Relaxed structures: C2/m BaBiO3(111) on R-3m RbErS2(10-14)

2 cells of BaBiO3(111) on 3 of RbErS2(10-14), with [01-1] along [20-2-1]; the film is strained by +2.1% and −2.1% in the plane and +0.3% along its normal. The learned potential PET-MAD placed the film on the substrate, for up to three pairs of terminations. DFT then relaxed up to 6 Å on each side of the interface, with the rest of the substrate held and the rest of the film rigid, and the same atoms of each slab alone.

The interface (32 Ba, 32 Bi, 21 Er, 96 O, 21 Rb and 42 S atoms), relaxed in r2SCAN+rVV10:
244
Lattice="0 8.9001 0 -11.9978 0 0 0 0 57.6" pbc="T T F"
S -9.996 0.622 6.63
S -5.997 0.622 6.63
S -1.998 0.622 6.63
Rb -11.992 6.866 6.581
Rb -7.993 6.866 6.581
Rb -3.993 6.866 6.581
Er -7.999 2.354 7.073
Er -3.999 2.354 7.073
Er 0 2.354 7.073
S -9.997 4.267 7.06
S -5.998 4.267 7.06
S -1.999 4.267 7.06
S -7.998 2.446 9.719
S -3.999 2.446 9.719
S 0.001 2.446 9.719
Er -9.999 4.362 9.824
Er -6 4.362 9.824
Er -2 4.362 9.824
Rb -9.996 8.732 9.813
Rb -5.997 8.732 9.813
Rb -1.997 8.732 9.813
S -7.999 6.201 10.034
S -3.999 6.201 10.034
S 0 6.201 10.034
S -9.998 4.314 12.611
S -5.999 4.314 12.611
S -2 4.314 12.611
Rb -7.999 1.712 12.84
Rb -3.999 1.712 12.84
Rb 0 1.712 12.84
Er -7.999 6.162 12.84
Er -3.999 6.162 12.84
Er 0 6.162 12.84
S -9.998 8.009 13.069
S -5.999 8.009 13.069
S -2 8.009 13.069
S -7.999 6.111 15.572
S -3.999 6.111 15.572
S 0 6.111 15.572
Rb -9.998 3.509 15.801
Rb -5.999 3.509 15.801
Rb -2 3.509 15.801
Er -9.998 7.959 15.801
Er -5.999 7.959 15.801
Er -2 7.959 15.801
S -7.999 0.907 16.03
S -3.999 0.907 16.03
S 0 0.907 16.03
S -9.998 7.908 18.532
S -5.999 7.908 18.532
S -2 7.908 18.532
Er -7.999 0.856 18.761
Er -3.999 0.856 18.761
Er 0 0.856 18.761
Rb -7.999 5.306 18.761
Rb -3.999 5.306 18.761
Rb 0 5.306 18.761
S -9.998 2.704 18.99
S -5.999 2.704 18.99
S -2 2.704 18.99
S -11.973 0.82 21.517
S -8.013 0.828 21.507
S -3.988 0.819 21.466
Rb -5.976 7.111 21.644
Er -10.007 2.691 21.699
Er -5.978 2.673 21.726
Er -1.99 2.687 21.738
Rb -1.968 7.105 21.736
S -3.988 4.519 21.87
Rb -10.014 7.085 21.877
S -7.992 4.502 21.982
S -11.964 4.484 22.076
S -5.929 2.61 24.444
S -2.067 2.626 24.425
Rb -3.919 0.108 24.558
S -9.707 2.56 24.605
Er -3.925 4.613 24.637
Rb -7.917 8.871 24.593
Rb -11.918 0.151 24.717
Er -7.733 4.616 24.759
S -5.874 6.511 24.796
Er -0.16 4.445 24.932
S -1.955 6.466 24.944
S -9.994 6.128 25.336
O -10.97 2.714 25.709
O -4.145 4.317 26.747
O -7.156 4.367 26.814
O -0.828 4.338 27.117
Ba -5.849 2.415 27.893
Bi -8.873 4.372 28.026
Ba -5.799 6.266 28.039
Bi -2.668 4.305 28.146
Bi -2.803 8.693 28.105
Ba -11.747 2.206 28.206
Ba -11.719 6.445 28.197
Bi -8.707 8.774 28.153
O -8.651 2.115 28.393
O -2.624 2.196 28.362
O -2.772 6.432 28.498
O -8.639 6.562 28.589
O -0.866 8.739 28.774
O -6.719 8.811 28.839
O -10.667 4.237 29.544
O -4.506 4.179 29.468
O -7.47 4.296 29.821
O -9.838 8.852 29.93
O -1.621 4.333 30.02
O -3.762 8.8 29.955
O -11.735 6.517 31.022
O -5.715 6.492 30.961
Ba -8.79 2.181 31.118
Bi -5.813 4.349 31.142
Bi -5.788 8.753 31.052
Ba -2.856 2.142 31.17
Bi -11.838 4.354 31.206
Ba -8.797 6.474 31.17
Ba -2.844 6.491 31.204
Bi -11.773 8.755 31.174
O -11.97 2.225 31.343
O -5.918 2.228 31.32
O -10.123 4.357 32.366
O -4.124 4.357 32.366
O -7.646 8.506 32.495
O -1.647 8.506 32.495
O -6.998 4.638 32.877
O -0.999 4.638 32.877
O -10.523 8.779 33.015
O -4.524 8.779 33.015
O -8.649 2.045 33.976
O -2.65 2.045 33.976
Ba -11.809 2.103 34.195
Ba -5.81 2.103 34.195
Bi -8.808 4.359 34.231
Bi -2.809 4.359 34.231
Bi -8.81 8.809 34.231
Bi -2.811 8.809 34.231
Ba -11.807 6.614 34.264
Ba -5.808 6.614 34.264
O -8.972 6.675 34.485
O -2.973 6.675 34.485
O -7.102 8.838 35.452
O -1.103 8.838 35.452
O -10.624 4.087 35.582
O -4.625 4.087 35.582
O -9.976 0.22 35.963
O -3.977 0.22 35.963
O -7.502 4.36 36.101
O -1.503 4.36 36.101
O -11.627 6.526 37.062
O -5.628 6.526 37.062
Bi -11.788 4.391 37.317
Bi -5.789 4.391 37.317
Ba -8.788 6.585 37.282
Ba -2.789 6.585 37.282
Bi -11.786 8.84 37.317
Bi -5.788 8.84 37.317
Ba -8.786 2.196 37.35
Ba -2.787 2.196 37.35
O -11.95 2.256 37.571
O -5.951 2.256 37.571
O -10.08 4.42 38.538
O -4.081 4.42 38.538
O -7.603 8.569 38.668
O -1.604 8.569 38.668
O -6.955 4.702 39.049
O -0.956 4.702 39.049
O -10.48 8.842 39.188
O -4.481 8.842 39.188
O -8.606 2.108 40.148
O -2.607 2.108 40.148
Ba -11.766 2.166 40.368
Ba -5.767 2.166 40.368
Bi -8.765 4.422 40.404
Bi -2.767 4.422 40.404
Ba -11.764 6.678 40.437
Ba -5.765 6.678 40.437
Bi -8.767 8.872 40.403
Bi -2.768 8.872 40.403
O -8.929 6.738 40.658
O -2.931 6.738 40.658
O -7.059 0.002 41.625
O -1.06 0.002 41.625
O -10.581 4.151 41.754
O -4.582 4.151 41.754
O -9.933 0.283 42.135
O -3.934 0.283 42.135
O -7.459 4.423 42.274
O -1.46 4.423 42.274
O -11.584 6.59 43.234
O -5.585 6.59 43.234
Bi -11.744 0.004 43.49
Bi -5.745 0.004 43.49
Ba -8.743 2.259 43.523
Ba -2.744 2.259 43.523
Bi -11.745 4.454 43.489
Bi -5.746 4.454 43.489
Ba -8.745 6.648 43.454
Ba -2.746 6.648 43.454
O -11.907 2.32 43.744
O -5.909 2.32 43.744
O -10.037 4.483 44.711
O -4.038 4.483 44.711
O -7.56 8.632 44.84
O -1.561 8.632 44.84
O -6.912 4.765 45.221
O -0.913 4.765 45.221
O -10.437 0.005 45.36
O -4.438 0.005 45.36
O -8.613 2.147 46.384
O -2.614 2.147 46.384
Bi -8.727 0.027 46.552
Bi -2.728 0.027 46.552
Ba -11.712 2.204 46.559
Ba -5.713 2.204 46.559
Bi -8.761 4.516 46.645
Bi -2.762 4.516 46.645
Ba -11.727 6.788 46.566
Ba -5.728 6.788 46.566
O -8.839 6.797 46.797
O -2.84 6.797 46.797
O -6.959 0.057 47.734
O -0.96 0.057 47.734
O -10.791 4.443 47.761
O -4.792 4.443 47.761
O -10 0.234 48.194
O -4.001 0.234 48.194
O -7.759 4.508 48.862
O -1.76 4.508 48.862
O -11.701 6.823 49.276
O -5.702 6.823 49.276
O -11.861 2.211 49.371
O -5.862 2.211 49.371
Bi -11.792 0.053 49.633
Bi -5.793 0.053 49.633
Bi -11.815 4.48 49.58
Bi -5.816 4.48 49.58
Ba -8.864 7.01 49.676
Ba -2.865 7.01 49.676
Ba -8.818 1.99 49.795
Ba -2.819 1.99 49.795
O -7.524 0.011 50.64
O -1.526 0.011 50.64
O -10.247 0.064 50.898
O -4.248 0.064 50.898

The strained slab of C2/m BaBiO3(111) alone (32 Ba, 32 Bi and 96 O atoms), relaxed in r2SCAN+rVV10:
160
Lattice="0 8.9001 0 -11.9978 0 0 0 0 38.4" pbc="T T F"
O -10.283 4.338 7.154
O -4.284 4.339 7.155
O -7.009 4.367 7.421
O -1.009 4.371 7.423
Ba -11.72 2.408 8.329
Ba -5.718 2.407 8.326
Bi -8.744 4.342 8.412
Bi -2.745 4.343 8.413
Ba -11.687 6.285 8.417
Ba -5.691 6.282 8.418
Bi -8.727 8.81 8.485
Bi -2.728 8.809 8.485
O -8.697 2.185 8.71
O -2.694 2.186 8.71
O -8.797 6.481 8.78
O -2.802 6.482 8.782
O -6.784 8.794 9.18
O -0.785 8.792 9.18
O -10.505 4.216 9.879
O -4.506 4.213 9.88
O -7.549 4.34 10.315
O -1.55 4.342 10.315
O -9.751 8.845 10.298
O -3.752 8.847 10.299
O -11.702 6.516 11.285
O -5.703 6.515 11.284
Bi -11.76 8.777 11.433
Bi -5.761 8.777 11.433
Ba -8.804 2.193 11.502
Ba -2.805 2.193 11.502
Bi -11.8 4.372 11.516
Bi -5.801 4.371 11.516
Ba -8.795 6.5 11.495
Ba -2.797 6.501 11.495
O -11.911 2.248 11.66
O -5.913 2.247 11.662
O -10.097 4.385 12.707
O -4.098 4.385 12.707
O -7.62 8.534 12.836
O -1.621 8.534 12.836
O -6.972 4.666 13.217
O -0.973 4.666 13.217
O -10.497 8.807 13.356
O -4.498 8.807 13.356
O -8.623 2.073 14.316
O -2.624 2.073 14.316
Ba -11.783 2.131 14.536
Ba -5.784 2.131 14.536
Bi -8.783 4.387 14.572
Bi -2.784 4.387 14.572
Ba -11.781 6.642 14.605
Ba -5.782 6.642 14.605
Bi -8.784 8.837 14.571
Bi -2.785 8.837 14.571
O -8.947 6.703 14.826
O -2.948 6.703 14.826
O -7.076 8.867 15.793
O -1.077 8.867 15.793
O -10.598 4.115 15.922
O -4.599 4.115 15.922
O -9.95 0.248 16.303
O -3.951 0.248 16.303
O -7.476 4.388 16.442
O -1.477 4.388 16.442
O -11.601 6.555 17.402
O -5.602 6.555 17.402
Ba -8.762 6.613 17.622
Ba -2.763 6.613 17.622
Ba -8.76 2.224 17.691
Ba -2.761 2.224 17.691
Bi -11.762 4.419 17.658
Bi -5.763 4.419 17.658
Bi -11.761 8.869 17.658
Bi -5.762 8.869 17.658
O -11.925 2.285 17.912
O -5.926 2.285 17.912
O -10.054 4.448 18.879
O -4.055 4.448 18.879
O -7.577 8.597 19.009
O -1.578 8.597 19.009
O -6.929 4.73 19.39
O -0.931 4.73 19.39
O -10.454 8.87 19.528
O -4.455 8.87 19.528
O -8.58 2.136 20.489
O -2.581 2.136 20.489
Bi -8.741 0.001 20.744
Bi -2.742 0.001 20.744
Ba -11.74 2.194 20.708
Ba -5.741 2.194 20.708
Bi -8.74 4.45 20.744
Bi -2.741 4.45 20.744
Ba -11.738 6.706 20.777
Ba -5.739 6.706 20.777
O -8.904 6.766 20.998
O -2.905 6.766 20.998
O -7.033 0.03 21.965
O -1.034 0.03 21.965
O -10.555 4.179 22.095
O -4.556 4.179 22.095
O -9.908 0.311 22.476
O -3.909 0.311 22.476
O -7.433 4.452 22.614
O -1.434 4.452 22.614
O -11.558 6.618 23.575
O -5.559 6.618 23.575
Bi -11.718 0.032 23.83
Bi -5.719 0.032 23.83
Bi -11.719 4.482 23.83
Bi -5.72 4.482 23.83
Ba -8.719 6.676 23.795
Ba -2.72 6.676 23.795
Ba -8.717 2.287 23.863
Ba -2.718 2.287 23.863
O -11.882 2.348 24.084
O -5.883 2.348 24.084
O -10.011 4.511 25.051
O -4.013 4.511 25.051
O -7.534 8.66 25.181
O -1.535 8.66 25.181
O -6.887 4.793 25.562
O -0.888 4.793 25.562
O -10.411 0.033 25.701
O -4.412 0.033 25.701
O -8.587 2.175 26.725
O -2.588 2.175 26.725
Bi -8.701 0.056 26.893
Bi -2.702 0.056 26.893
Ba -11.686 2.232 26.9
Ba -5.687 2.232 26.9
Ba -11.701 6.816 26.906
Ba -5.702 6.816 26.906
Bi -8.735 4.544 26.985
Bi -2.736 4.544 26.985
O -8.813 6.825 27.138
O -2.814 6.825 27.138
O -6.934 0.085 28.075
O -0.934 0.085 28.075
O -10.765 4.471 28.101
O -4.766 4.471 28.101
O -9.974 0.262 28.534
O -3.975 0.262 28.534
O -7.734 4.537 29.202
O -1.735 4.537 29.202
O -11.675 6.851 29.617
O -5.676 6.851 29.617
O -11.835 2.239 29.712
O -5.836 2.239 29.712
Bi -11.789 4.508 29.921
Bi -5.79 4.508 29.921
Bi -11.766 0.081 29.973
Bi -5.767 0.081 29.973
Ba -8.838 7.039 30.017
Ba -2.84 7.039 30.017
Ba -8.793 2.018 30.135
Ba -2.794 2.018 30.135
O -7.499 0.039 30.981
O -1.5 0.039 30.981
O -10.221 0.092 31.239
O -4.223 0.092 31.239

The interface (32 Ba, 32 Bi, 21 Er, 96 O, 21 Rb and 42 S atoms), relaxed in r2SCAN+rVV10:
244
Lattice="0 8.9001 0 -11.9978 0 0 0 0 57.6" pbc="T T F"
S -9.996 0.622 6.733
S -5.997 0.622 6.733
S -1.998 0.622 6.733
Rb -11.992 6.866 6.684
Rb -7.993 6.866 6.684
Rb -3.993 6.866 6.684
Er -7.999 2.354 7.176
Er -3.999 2.354 7.176
Er 0 2.354 7.176
S -9.997 4.267 7.163
S -5.998 4.267 7.163
S -1.999 4.267 7.163
S -7.998 2.446 9.822
S -3.999 2.446 9.822
S 0.001 2.446 9.822
Er -9.999 4.362 9.927
Er -6 4.362 9.927
Er -2 4.362 9.927
Rb -9.996 8.732 9.916
Rb -5.997 8.732 9.916
Rb -1.997 8.732 9.916
S -7.999 6.201 10.138
S -3.999 6.201 10.138
S 0 6.201 10.138
S -9.998 4.314 12.714
S -5.999 4.314 12.714
S -2 4.314 12.714
Rb -7.999 1.712 12.943
Rb -3.999 1.712 12.943
Rb 0 1.712 12.943
Er -7.999 6.162 12.943
Er -3.999 6.162 12.943
Er 0 6.162 12.943
S -9.998 8.009 13.172
S -5.999 8.009 13.172
S -2 8.009 13.172
S -7.999 6.111 15.675
S -3.999 6.111 15.675
S 0 6.111 15.675
Rb -9.998 3.509 15.904
Rb -5.999 3.509 15.904
Rb -2 3.509 15.904
Er -9.998 7.959 15.904
Er -5.999 7.959 15.904
Er -2 7.959 15.904
S -7.999 0.907 16.133
S -3.999 0.907 16.133
S 0 0.907 16.133
S -9.998 7.908 18.636
S -5.999 7.908 18.636
S -2 7.908 18.636
Er -7.999 0.856 18.865
Er -3.999 0.856 18.865
Er 0 0.856 18.865
Rb -7.999 5.306 18.865
Rb -3.999 5.306 18.865
Rb 0 5.306 18.865
S -9.998 2.704 19.094
S -5.999 2.704 19.094
S -2 2.704 19.094
S -11.989 0.824 21.564
S -7.965 0.823 21.64
S -4.026 0.825 21.631
Er -9.958 2.65 21.807
Er -2.022 2.635 21.804
Rb -9.966 7.138 21.837
Rb -2.021 7.139 21.771
Er -5.998 2.732 21.916
S -11.988 4.524 21.899
Rb -6 7.083 21.958
S -8.012 4.508 22.124
S -3.968 4.504 22.113
S -10.139 2.632 24.548
Er -11.976 4.598 24.453
S -1.842 2.607 24.55
Rb -11.973 0.022 24.711
Rb -8.091 0.105 24.843
Rb -4.058 0.069 24.804
S -5.984 2.792 24.76
S -1.908 6.389 24.9
Er -8.216 4.4 25.022
Er -3.703 4.452 24.962
S -10.046 6.325 25.074
S -6.032 6.097 25.458
O -6.215 7.575 26.199
O -3.034 4.271 27.006
O -8.6 4.186 27.152
O -0.489 8.827 27.331
Bi -10.582 4.248 28.116
Ba -1.831 2.17 28.188
Bi -4.783 4.311 28.223
Ba -1.761 6.458 28.204
Ba -7.667 6.432 28.263
Bi -4.735 8.705 28.304
Ba -7.623 2.16 28.425
Bi -10.828 8.753 28.447
O -10.614 2.016 28.503
O -4.715 2.116 28.573
O -10.756 6.636 28.618
O -4.58 6.556 28.698
O -8.795 8.753 28.768
O -2.865 8.818 29.27
O -0.638 4.182 29.548
O -6.65 4.282 29.69
O -9.618 4.322 30.006
O -5.97 8.801 30.014
O -3.609 4.277 30.084
O -11.732 8.845 30.283
O -1.737 6.473 31.12
O -7.795 6.513 31.178
Ba -4.81 2.124 31.288
Ba -10.865 2.197 31.344
Bi -1.846 4.335 31.267
Bi -7.857 4.355 31.333
Ba -10.868 6.448 31.329
Ba -4.819 6.448 31.303
Bi -7.819 8.721 31.334
Bi -1.824 8.739 31.284
O -7.994 2.223 31.423
O -1.951 2.211 31.471
O -6.152 4.334 32.519
O -0.152 4.334 32.519
O -9.673 8.483 32.649
O -3.674 8.483 32.649
O -9.025 4.616 33.03
O -3.027 4.616 33.03
O -6.551 8.756 33.168
O -0.552 8.756 33.168
O -10.676 2.022 34.129
O -4.677 2.022 34.129
Ba -7.837 2.08 34.349
Ba -1.838 2.08 34.349
Bi -10.836 4.336 34.384
Bi -4.837 4.336 34.384
Ba -7.835 6.592 34.417
Ba -1.836 6.592 34.417
Bi -10.837 8.787 34.384
Bi -4.838 8.787 34.384
O -11 6.652 34.638
O -5.001 6.652 34.638
O -9.13 8.816 35.605
O -3.131 8.816 35.605
O -6.652 4.065 35.735
O -0.654 4.065 35.735
O -6.005 0.197 36.116
O -0.006 0.197 36.116
O -9.529 4.338 36.255
O -3.53 4.338 36.255
O -7.655 6.504 37.215
O -1.656 6.504 37.215
Ba -10.815 6.562 37.435
Ba -4.816 6.562 37.435
Ba -10.813 2.173 37.504
Ba -4.814 2.173 37.504
Bi -7.816 4.368 37.47
Bi -1.817 4.368 37.47
Bi -7.815 8.818 37.471
Bi -1.816 8.818 37.471
O -7.979 2.234 37.725
O -1.98 2.234 37.725
O -6.109 4.397 38.692
O -0.11 4.397 38.692
O -9.63 8.546 38.821
O -3.631 8.546 38.821
O -8.983 4.679 39.202
O -2.984 4.679 39.202
O -6.508 8.819 39.341
O -0.509 8.819 39.341
O -10.633 2.085 40.301
O -4.634 2.085 40.301
Ba -7.794 2.144 40.521
Ba -1.795 2.144 40.521
Bi -10.793 4.399 40.557
Bi -4.794 4.399 40.557
Ba -7.792 6.655 40.59
Ba -1.793 6.655 40.59
Bi -10.794 8.85 40.556
Bi -4.795 8.85 40.556
O -10.957 6.716 40.811
O -4.958 6.716 40.811
O -9.087 8.879 41.778
O -3.088 8.879 41.778
O -6.609 4.128 41.907
O -0.611 4.128 41.907
O -11.961 0.261 42.288
O -5.962 0.261 42.288
O -9.486 4.401 42.427
O -3.487 4.401 42.427
O -7.612 6.567 43.387
O -1.613 6.567 43.387
Bi -7.773 4.431 43.643
Bi -1.774 4.431 43.643
Ba -10.772 6.625 43.607
Ba -4.773 6.625 43.607
Bi -7.772 8.881 43.643
Bi -1.773 8.881 43.643
Ba -10.77 2.237 43.676
Ba -4.771 2.237 43.676
O -7.936 2.297 43.897
O -1.937 2.297 43.897
O -6.066 4.461 44.864
O -0.067 4.461 44.864
O -9.588 8.61 44.993
O -3.589 8.61 44.993
O -8.94 4.742 45.375
O -2.941 4.742 45.375
O -6.465 8.882 45.513
O -0.466 8.882 45.513
O -10.609 2.119 46.525
O -4.61 2.119 46.525
Ba -7.755 2.131 46.695
Ba -1.756 2.131 46.695
Bi -10.771 4.476 46.72
Bi -4.773 4.476 46.72
Ba -7.764 6.778 46.712
Ba -1.765 6.778 46.712
Bi -10.758 8.897 46.743
Bi -4.76 8.897 46.743
O -10.87 6.756 46.927
O -4.871 6.756 46.927
O -6.807 4.381 47.817
O -0.808 4.381 47.817
O -8.937 0.013 47.909
O -2.938 0.013 47.909
O -11.992 0.187 48.374
O -5.992 0.187 48.374
O -9.753 4.463 48.872
O -3.754 4.463 48.872
Bi -7.803 4.458 49.617
Bi -1.805 4.458 49.617
O -7.924 6.592 49.56
O -1.925 6.592 49.56
O -8.017 2.333 49.673
O -2.018 2.333 49.673
Ba -10.971 2.216 49.85
Ba -4.972 2.216 49.85
Ba -11 6.741 49.772
Ba -5.002 6.741 49.772
Bi -8.105 0.028 49.907
Bi -2.106 0.028 49.907
O -9.967 0.002 50.737
O -3.968 0.002 50.737
O -6.196 4.472 50.826
O -0.197 4.472 50.826

The strained slab of C2/m BaBiO3(111) alone (32 Ba, 32 Bi and 96 O atoms), relaxed in r2SCAN+rVV10:
160
Lattice="0 8.9001 0 -11.9978 0 0 0 0 38.4" pbc="T T F"
O -6.317 8.782 7.397
O -0.318 8.781 7.397
O -8.551 4.343 7.489
O -2.552 4.342 7.488
Bi -10.419 4.323 8.303
Bi -4.42 4.322 8.303
Ba -7.544 2.136 8.408
Ba -1.544 2.136 8.407
Ba -7.52 6.505 8.462
Ba -1.523 6.505 8.462
O -10.523 2.021 8.585
O -4.525 2.022 8.585
Bi -10.715 8.791 8.598
Bi -4.716 8.791 8.598
O -10.598 6.657 8.686
O -4.597 6.657 8.686
O -8.777 8.786 9.335
O -2.778 8.788 9.335
O -6.513 4.191 9.844
O -0.515 4.189 9.844
O -9.574 4.336 10.29
O -3.575 4.336 10.29
O -11.732 8.865 10.391
O -5.733 8.864 10.391
O -7.658 6.508 11.3
O -1.659 6.508 11.299
Ba -10.76 2.213 11.514
Ba -4.761 2.213 11.515
Bi -7.759 4.356 11.472
Bi -1.76 4.356 11.472
Ba -10.755 6.472 11.497
Ba -4.755 6.472 11.497
Bi -7.741 8.77 11.501
Bi -1.742 8.77 11.501
O -7.908 2.228 11.676
O -1.909 2.228 11.677
O -6.06 4.363 12.704
O -0.061 4.363 12.704
O -9.582 8.512 12.834
O -3.583 8.512 12.834
O -8.934 4.644 13.215
O -2.935 4.644 13.215
O -6.46 8.785 13.353
O -0.461 8.785 13.353
O -10.585 2.051 14.314
O -4.586 2.051 14.314
Ba -7.746 2.109 14.534
Ba -1.747 2.109 14.534
Bi -10.745 4.365 14.569
Bi -4.745 4.365 14.569
Ba -7.744 6.62 14.602
Ba -1.745 6.62 14.602
Bi -10.746 8.815 14.569
Bi -4.747 8.815 14.569
O -10.908 6.681 14.823
O -4.91 6.681 14.823
O -9.038 8.844 15.79
O -3.039 8.844 15.79
O -6.561 4.093 15.92
O -0.562 4.093 15.92
O -11.912 0.226 16.301
O -5.913 0.226 16.301
O -9.438 4.366 16.44
O -3.439 4.366 16.44
O -7.564 6.532 17.4
O -1.565 6.532 17.4
Ba -10.724 6.591 17.62
Ba -4.725 6.591 17.62
Ba -10.722 2.202 17.689
Ba -4.723 2.202 17.689
Bi -7.725 4.397 17.655
Bi -1.726 4.397 17.655
Bi -7.724 8.846 17.656
Bi -1.725 8.846 17.656
O -7.888 2.262 17.91
O -1.889 2.262 17.91
O -6.017 4.426 18.877
O -0.018 4.426 18.877
O -9.539 8.575 19.006
O -3.54 8.575 19.006
O -8.891 4.708 19.387
O -2.892 4.708 19.387
O -6.417 8.848 19.526
O -0.418 8.848 19.526
O -10.542 2.114 20.486
O -4.543 2.114 20.486
Ba -7.703 2.172 20.706
Ba -1.704 2.172 20.706
Bi -10.702 4.428 20.742
Bi -4.703 4.428 20.742
Bi -10.703 8.878 20.741
Bi -4.704 8.878 20.741
Ba -7.701 6.684 20.775
Ba -1.702 6.684 20.775
O -10.866 6.744 20.996
O -4.867 6.744 20.996
O -8.995 0.008 21.963
O -2.996 0.008 21.963
O -6.518 4.157 22.092
O -0.519 4.157 22.092
O -11.869 0.289 22.473
O -5.87 0.289 22.473
O -9.395 4.429 22.612
O -3.396 4.429 22.612
O -7.521 6.596 23.573
O -1.522 6.596 23.573
Bi -7.681 0.01 23.828
Bi -1.682 0.01 23.828
Bi -7.682 4.46 23.828
Bi -1.683 4.46 23.828
Ba -10.681 6.654 23.792
Ba -4.682 6.654 23.792
Ba -10.679 2.265 23.861
Ba -4.68 2.265 23.861
O -7.845 2.326 24.082
O -1.846 2.326 24.082
O -11.973 4.489 25.049
O -5.974 4.489 25.049
O -9.496 8.638 25.179
O -3.497 8.638 25.179
O -8.848 4.771 25.56
O -2.85 4.771 25.56
O -6.374 0.011 25.698
O -0.375 0.011 25.698
O -10.517 2.147 26.71
O -4.518 2.147 26.71
Bi -10.667 0.025 26.928
Bi -4.668 0.025 26.928
Ba -7.663 2.16 26.88
Ba -1.664 2.16 26.88
Bi -10.68 4.505 26.905
Bi -4.681 4.505 26.905
Ba -7.672 6.807 26.897
Ba -1.673 6.807 26.897
O -10.778 6.785 27.113
O -4.779 6.785 27.113
O -6.715 4.41 28.002
O -0.716 4.41 28.002
O -8.846 0.041 28.094
O -2.847 0.041 28.094
O -11.9 0.215 28.559
O -5.901 0.215 28.559
O -9.662 4.491 29.057
O -3.663 4.491 29.057
O -7.832 6.62 29.745
O -1.834 6.62 29.745
Bi -7.712 4.487 29.802
Bi -1.713 4.487 29.802
O -7.926 2.362 29.858
O -1.927 2.362 29.858
Ba -10.88 2.244 30.035
Ba -4.881 2.244 30.035
Ba -10.909 6.77 29.957
Ba -4.91 6.77 29.957
Bi -8.014 0.057 30.092
Bi -2.015 0.057 30.092
O -9.875 0.031 30.922
O -3.876 0.031 30.922
O -6.105 4.5 31.011
O -0.106 4.5 31.011
